Monoclinic Sr2Pd2Au2Si3Ge from first principles

This crystal was derived from SrPdAuSi2 (I-4m2; itself a constructed crystal) by replacing 25% of the Si by Ge in an ordered pattern.

The geometry is from r2SCAN (our DFT code, 500 eV cutoff) under symmetry constraints. Values from PBEsol (our DFT code), the machine-learned potential PET-OMat-S and LDA (VASP) follow a separate relaxation.

Computing times, on virtual CPUs of a shared AMD EPYC server
Method | k-points | One run
r2SCAN (our DFT code) | 6×6×5 | 2 min on 1 CPU
PBEsol (our DFT code) | 6×6×5 | 73 s on 1 CPU
LDA (VASP) | 6×6×5 | not given
r2SCAN+SOC (our DFT code) | 6×6×5 | 2.7 min on 2 CPUs
PET-OMat-S | n/a | under 1 s on 1 CPU
One run is the wall time to compute the 10-atom cell from scratch, at fixed geometry with those k-points, plus any analysis of its bands, orbitals and charges, which differs between methods.

The density of states is a broadened average over interpolated bands, and can be 20% or more from the value at the Fermi level itself.

The crystal is monoclinic (C2). Its primitive cell in extended XYZ format, in Å:
10
Lattice="-3.1093 -5.0158 -0.0013 3.1093 -5.0158 0.0013 0.0026 0 6.2448" pbc="T T T"
Ge 0.001 -1.187 3.122
Si 0 -6.227 0
Si 0 -3.804 0
Si 0.001 -8.729 3.122
Sr 0 -0.017 0
Sr 0.001 -5.013 3.122
Pd -1.509 -7.542 4.735
Pd 1.512 -7.542 1.509
Au 1.527 -7.556 4.738
Au -1.524 -7.556 1.507

At 0 K, r2SCAN finds no imaginary vibration at the zone centre.

Property | r2SCAN | PBEsol | PET-OMat-S | LDA
Formation energy (eV/atom) | −0.642 | −0.665 | −0.613 | −0.687
Volume per atom (Å³) | 19.48 | 19.03 | 19.87 | 18.65
Bulk modulus (GPa) | n/a | 98 | 82 | n/a
Density of states within 0.4 eV of E_F (states/eV per atom) | 0.41 | 0.44 | n/a | 0.44
Shear modulus (GPa) | n/a | 43 | 37 | n/a
Debye temperature from elasticity (K) | n/a | 286 | 266 | n/a

It has no band gap in r2SCAN. GAM in the program VASP disagrees on the formation energy, giving −0.363 eV/atom.